Relaxed structures from a DFT study of W substituting for Ti at the (011) twin boundary in C54 TiSi2

They can include metastable forms and reference structures, such as a clean host or a free molecule. Learned potentials proposed many of the starting structures, and made any amorphous part.

A bicrystal and its third vector (Si128Ti63W), relaxed in r2SCAN:
192
Lattice="9.5577 5.9227 0.0004 -9.5577 5.9227 -0.0009 0.0016 -0.001 23.8862" pbc="T T T"
Ti -0.639 1.71 0
Ti -4.143 4.671 0.001
Ti 0.636 4.672 0.001
Ti 5.415 4.671 0.001
Ti -5.418 7.633 -0.001
Ti -0.639 7.633 0.001
Ti 4.141 7.633 0
Ti 0.637 10.594 0
Si -3.001 2.649 1.154
Si 1.777 2.648 1.153
Si -6.558 5.609 1.154
Si -1.779 5.609 1.154
Si 2.999 5.61 1.154
Si 7.779 5.61 1.155
Si -3.003 8.569 1.153
Si 1.777 8.572 1.154
Si 0.605 0.649 1.991
Si -5.385 3.609 1.991
Si -0.606 3.609 1.991
Si 4.172 3.61 1.991
Si -4.178 6.571 1.993
Si 0.604 6.572 1.991
Si 5.383 6.571 1.991
Si -0.606 9.533 1.991
Ti -1.779 1.572 3.027
Ti -3.002 4.536 3.028
Ti 1.776 4.535 3.026
Ti 6.554 4.534 3.023
Ti -6.559 7.496 3.026
Ti -1.778 7.497 3.028
Ti 3 7.498 3.026
Ti 1.777 10.457 3.027
Si 0.588 2.505 3.978
Si -5.371 5.471 3.982
Si -0.588 5.47 3.979
Si 4.188 5.469 3.974
Si -4.192 8.43 3.973
Si 0.59 8.43 3.982
Si 5.366 8.431 3.977
Si -0.588 11.388 3.975
Si -1.782 3.52 5.017
Si 2.993 3.519 5.014
Si -7.774 6.478 5.018
Si -2.992 6.472 5.01
Si 1.786 6.481 5.017
Si 6.56 6.478 5.017
Si -1.788 9.445 5.015
Si 2.991 9.438 5.02
Ti -0.6 1.477 5.976
Ti -4.181 4.439 5.976
Ti 0.6 4.439 5.972
Ti 5.378 4.439 5.974
Ti -5.372 7.407 5.975
Ti -0.6 7.403 5.981
Ti 4.185 7.397 5.973
Ti 0.59 10.359 5.979
Si -2.985 2.398 6.924
Si 1.785 2.398 6.921
Si 7.781 5.332 6.909
Si -6.568 5.364 6.926
Si -1.785 5.357 6.925
Si 2.994 5.362 6.926
Si -2.993 8.322 6.925
Si 1.791 8.318 6.924
Si 0.593 0.449 7.961
Si -5.374 3.414 7.968
Si -0.585 3.412 7.966
Si 4.185 3.412 7.959
Si -4.187 6.371 7.973
Si 0.591 6.366 7.967
Si 5.354 6.398 7.997
Si -0.579 9.321 7.969
Ti -1.78 1.381 8.917
Ti -2.997 4.343 8.916
Ti 1.784 4.344 8.919
W 6.552 4.349 8.925
Ti -6.553 7.31 8.915
Ti -1.782 7.307 8.913
Ti 3.003 7.3 8.921
Ti 1.774 10.267 8.919
Si 0.605 2.309 9.948
Si -5.384 5.266 9.948
Si -0.601 5.267 9.946
Si -4.185 8.213 9.924
Si 5.384 8.229 9.941
Si -0.587 11.207 9.947
Si 4.161 5.261 9.958
Si 0.608 8.231 9.954
Si -1.773 3.274 10.786
Si 2.998 3.26 10.789
Si -7.77 6.234 10.791
Si -2.988 6.23 10.787
Si 1.772 6.233 10.792
Si 6.556 6.236 10.786
Si -1.744 9.209 10.796
Si 2.999 9.189 10.788
Ti -0.642 1.239 11.933
Ti -4.137 4.205 11.936
Ti 0.64 4.208 11.94
Ti 5.42 4.198 11.944
Ti -5.411 7.17 11.94
Ti -0.64 7.165 11.939
Ti 4.145 7.159 11.936
Ti 0.629 10.132 11.933
Si -1.773 3.267 13.092
Si 3.004 3.268 13.096
Si -7.78 6.227 13.094
Si -3.001 6.229 13.094
Si 1.779 6.228 13.096
Si 6.554 6.216 13.1
Si -1.779 9.199 13.096
Si 3.002 9.186 13.093
Si 0.605 2.304 13.931
Si -5.383 5.266 13.928
Si -0.603 5.267 13.932
Si 4.174 5.264 13.934
Si -4.174 8.229 13.935
Si 0.607 8.229 13.929
Si 5.385 8.226 13.928
Si -0.6 11.189 13.937
Ti -1.776 1.379 14.962
Ti -3 4.34 14.961
Ti 1.778 4.342 14.965
Ti 6.557 4.34 14.97
Ti -6.555 7.302 14.963
Ti -1.777 7.305 14.963
Ti 3.003 7.303 14.964
Ti 1.78 10.264 14.965
Si 0.592 0.447 15.919
Si -5.367 3.407 15.916
Si -0.589 3.406 15.917
Si 4.189 3.407 15.919
Si -4.188 6.368 15.917
Si 0.591 6.369 15.918
Si 5.371 6.369 15.916
Si -0.588 9.331 15.918
Si -2.99 2.396 16.957
Si 1.789 2.396 16.958
Si -6.563 5.357 16.958
Si -1.786 5.357 16.957
Si 2.993 5.359 16.958
Si 7.773 5.358 16.96
Si -2.991 8.318 16.959
Si 1.789 8.319 16.958
Ti -0.595 1.475 17.913
Ti -4.181 4.436 17.912
Ti 0.597 4.437 17.911
Ti 5.377 4.437 17.913
Ti -5.373 7.398 17.911
Ti -0.595 7.398 17.912
Ti 4.185 7.399 17.912
Ti 0.599 10.36 17.912
Si -1.785 3.516 18.866
Si 2.994 3.516 18.867
Si -7.769 6.477 18.866
Si -2.991 6.477 18.867
Si 1.789 6.478 18.867
Si 6.567 6.478 18.867
Si -1.785 9.439 18.867
Si 2.994 9.439 18.867
Si 0.592 2.505 19.908
Si -5.366 5.466 19.908
Si -0.588 5.466 19.907
Si 4.191 5.467 19.908
Si -4.187 8.428 19.908
Si 0.591 8.427 19.908
Si 5.37 8.428 19.907
Si -0.588 11.389 19.907
Ti -1.776 1.571 20.86
Ti -2.999 4.533 20.86
Ti 1.779 4.533 20.861
Ti 6.559 4.533 20.861
Ti -6.555 7.494 20.859
Ti -1.776 7.494 20.86
Ti 3.002 7.494 20.861
Ti 1.78 10.455 20.861
Si 0.606 0.646 21.894
Si -5.381 3.607 21.893
Si -0.603 3.608 21.893
Si 4.176 3.607 21.894
Si -4.172 6.569 21.894
Si 0.606 6.57 21.894
Si 5.385 6.569 21.894
Si -0.603 9.53 21.895
Si -2.999 2.646 22.732
Si 1.779 2.646 22.732
Si -6.555 5.608 22.732
Si -1.776 5.608 22.732
Si 3.003 5.608 22.732
Si 7.782 5.607 22.733
Si -2.999 8.569 22.732
Si 1.779 8.569 22.732

A bicrystal and its third vector (Si32Ti15W), relaxed in r2SCAN:
48
Lattice="4.7789 0 0.0007 0 5.9227 -0.0007 0.0035 -0.0029 23.8627" pbc="T T T"
Ti 4.14 1.714 0.004
Ti 0.635 4.675 0.004
Si 1.777 2.651 1.155
Si 2.997 5.614 1.156
Si 0.605 0.653 1.989
Si 4.169 3.612 1.987
Ti 2.998 1.579 3.031
Ti 1.774 4.54 3.029
Si 0.583 2.51 3.972
Si 4.191 5.474 3.972
Si 1.778 0.556 5.01
Si 2.998 3.527 5.01
Ti 4.183 1.485 5.982
Ti 0.599 4.44 5.98
Si 1.797 2.39 6.9
Si 3.003 5.333 6.892
Si 0.581 0.476 7.99
Si 4.195 3.41 7.951
Ti 3.002 1.389 8.907
W 1.781 4.355 8.921
Si 0.599 2.297 9.915
Si 4.178 5.277 9.948
Si 1.793 0.329 10.787
Si 3.033 3.283 10.794
Ti 4.147 1.235 11.918
Ti 0.634 4.206 11.92
Si 1.774 0.295 13.092
Si 3.012 3.275 13.085
Si 0.609 2.304 13.914
Si 4.179 5.268 13.923
Ti 3.006 1.381 14.944
Ti 1.779 4.339 14.949
Si 0.597 0.445 15.902
Si 4.192 3.403 15.903
Si 1.793 2.394 16.944
Si 2.997 5.358 16.942
Ti 4.187 1.475 17.892
Ti 0.602 4.437 17.892
Si 1.791 0.556 18.847
Si 2.998 3.516 18.847
Si 0.595 2.503 19.889
Si 4.194 5.467 19.887
Ti 3.006 1.57 20.84
Ti 1.783 4.532 20.84
Si 0.611 0.645 21.875
Si 4.179 3.606 21.875
Si 1.783 2.644 22.711
Si 3.007 5.606 22.711
